Relaxed surfaces of Mg4Zn3O7 (Cmmm)

Miller indices refer to the conventional cell with roughly a = 29.6 Å, b = 4.2 Å, c = 4.2 Å. A slab's termination, or an adsorbate's site, needn't be the most stable one. Unless it was free, the lattice is the bulk crystal's, which may come from another functional.

A (100) slab (8 Mg, 14 O and 6 Zn atoms), relaxed in r2SCAN:
28
Lattice="4.2311 0 0 0 4.2353 0 0 0 27.0295" pbc="T T F"
O 0 2.118 7.114
Zn 0 0 7.177
O 2.116 0 7.175
Mg 2.116 2.118 7.199
O 0 0 9.286
Mg 2.116 0 9.288
Zn 0 2.118 9.269
O 2.116 2.118 9.289
Zn 0 0 11.402
O 2.116 0 11.394
O 0 2.118 11.423
Mg 2.116 2.118 11.397
O 0 0 13.515
Mg 2.116 0 13.515
Mg 0 2.118 13.515
O 2.116 2.118 13.515
Zn 0 0 15.627
O 2.116 0 15.635
O 0 2.118 15.607
Mg 2.116 2.118 15.632
O 0 0 17.744
Mg 2.116 0 17.742
O 2.116 2.118 17.741
Zn 0 2.118 17.761
Mg 2.116 2.118 19.831
Zn 0 0 19.853
O 2.116 0 19.855
O 0 2.118 19.916

A (100) slab with H added as an adsorbate (1 H, 16 Mg, 28 O and 12 Zn atoms, net moment 0.2 μB), relaxed in r2SCAN with the first 40 atoms held:
57
Lattice="4.2311 4.2353 0 -4.2311 4.2353 0 0 0 27.0295" pbc="T T F"
Zn 0 0 5.927
Mg -2.116 2.118 5.949
O 0 2.118 5.864
Mg 2.116 2.118 5.949
O -2.116 4.235 5.925
Zn 0 4.235 5.927
O 2.116 4.235 5.925
O 0 6.353 5.864
O 0 0 8.036
O -2.116 2.118 8.039
Zn 0 2.118 8.019
O 2.116 2.118 8.039
Mg -2.116 4.235 8.038
O 0 4.235 8.036
Mg 2.116 4.235 8.038
Zn 0 6.353 8.019
Mg -2.116 2.118 10.147
Mg 2.116 2.118 10.147
O -2.116 4.235 10.144
O 2.116 4.235 10.144
Zn 0 0 10.152
O 0 2.118 10.173
Zn 0 4.235 10.152
O 0 6.353 10.173
O 0 0 12.265
O -2.116 2.118 12.265
Mg 0 2.118 12.265
O 2.116 2.118 12.265
Mg -2.116 4.235 12.265
O 0 4.235 12.265
Mg 2.116 4.235 12.265
Mg 0 6.353 12.265
Zn 0 0 14.377
Mg -2.116 2.118 14.382
O 0 2.118 14.357
Mg 2.116 2.118 14.382
O -2.116 4.235 14.385
Zn 0 4.235 14.377
O 2.116 4.235 14.385
O 0 6.353 14.357
Zn 0 2.117 16.386
O 0 0.027 16.517
O -2.082 2.118 16.527
O 2.082 2.118 16.527
Mg -2.115 4.235 16.523
O 0 4.208 16.517
Mg 2.116 4.235 16.523
Zn 0 6.353 16.501
O -2.116 4.235 18.611
O 2.116 4.235 18.611
Mg -2.057 6.353 18.635
O 0 6.353 18.644
Mg 2.057 6.353 18.636
Zn 0 4.296 18.678
Zn 0 8.409 18.678
O 0.001 2.119 19.168
H 0.001 2.119 20.149

A (100) slab with H added as an adsorbate (1 H, 16 Mg, 28 O and 12 Zn atoms, net moment 1 μB), relaxed in r2SCAN with the first 40 atoms held:
57
Lattice="4.2311 4.2353 0 -4.2311 4.2353 0 0 0 27.0295" pbc="T T F"
Zn 0 0 5.927
Mg -2.116 2.118 5.949
O 0 2.118 5.864
Mg 2.116 2.118 5.949
O -2.116 4.235 5.925
Zn 0 4.235 5.927
O 2.116 4.235 5.925
O 0 6.353 5.864
O 0 0 8.036
O -2.116 2.118 8.039
Zn 0 2.118 8.019
O 2.116 2.118 8.039
Mg -2.116 4.235 8.038
O 0 4.235 8.036
Mg 2.116 4.235 8.038
Zn 0 6.353 8.019
Mg -2.116 2.118 10.147
Mg 2.116 2.118 10.147
O -2.116 4.235 10.144
O 2.116 4.235 10.144
Zn 0 0 10.152
O 0 2.118 10.173
Zn 0 4.235 10.152
O 0 6.353 10.173
O 0 0 12.265
O -2.116 2.118 12.265
Mg 0 2.118 12.265
O 2.116 2.118 12.265
Mg -2.116 4.235 12.265
O 0 4.235 12.265
Mg 2.116 4.235 12.265
Mg 0 6.353 12.265
Zn 0 0 14.377
Mg -2.116 2.118 14.382
O 0 2.118 14.357
Mg 2.116 2.118 14.382
O -2.116 4.235 14.385
Zn 0 4.235 14.377
O 2.116 4.235 14.385
O 0 6.353 14.357
O -2.115 2.118 16.482
Zn 0 2.11 16.502
O 2.115 2.118 16.482
Mg -2.11 4.236 16.493
O 0 4.236 16.456
Mg 2.11 4.236 16.493
Zn 0 6.362 16.502
O 0 0 16.552
O 0 2.046 18.631
Mg -2.115 2.118 18.574
Mg 2.115 2.118 18.574
O -1.99 4.236 18.582
Zn -0.001 4.236 18.591
O 1.99 4.236 18.581
O 0 6.426 18.63
Zn -4.23 4.235 18.703
H 0.001 8.468 20.353

A (100) slab (16 Mg, 28 O and 12 Zn atoms), relaxed in r2SCAN with the first 40 atoms held:
56
Lattice="4.2311 4.2353 0 -4.2311 4.2353 0 0 0 27.0295" pbc="T T F"
Zn 0 0 5.927
Mg -2.116 2.118 5.949
O 0 2.118 5.864
Mg 2.116 2.118 5.949
O -2.116 4.235 5.925
Zn 0 4.235 5.927
O 2.116 4.235 5.925
O 0 6.353 5.864
O 0 0 8.036
O -2.116 2.118 8.039
Zn 0 2.118 8.019
O 2.116 2.118 8.039
Mg -2.116 4.235 8.038
O 0 4.235 8.036
Mg 2.116 4.235 8.038
Zn 0 6.353 8.019
Mg -2.116 2.118 10.147
Mg 2.116 2.118 10.147
O -2.116 4.235 10.144
O 2.116 4.235 10.144
Zn 0 0 10.152
O 0 2.118 10.173
Zn 0 4.235 10.152
O 0 6.353 10.173
O 0 0 12.265
O -2.116 2.118 12.265
Mg 0 2.118 12.265
O 2.116 2.118 12.265
Mg -2.116 4.235 12.265
O 0 4.235 12.265
Mg 2.116 4.235 12.265
Mg 0 6.353 12.265
Zn 0 0 14.377
Mg -2.116 2.118 14.382
O 0 2.118 14.357
Mg 2.116 2.118 14.382
O -2.116 4.235 14.385
Zn 0 4.235 14.377
O 2.116 4.235 14.385
O 0 6.353 14.357
O 0 0 16.494
O -2.115 2.118 16.489
Zn 0 2.117 16.513
O 2.115 2.118 16.489
Mg -2.115 4.235 16.491
O 0 4.235 16.494
Mg 2.116 4.235 16.491
Zn 0 6.353 16.513
Zn 0 0 18.602
Mg -2.115 2.117 18.581
Mg 2.115 2.117 18.581
O -2.116 4.235 18.603
Zn 0 4.235 18.601
O 2.116 4.235 18.603
O 0.001 2.119 18.671
O 0 6.353 18.67
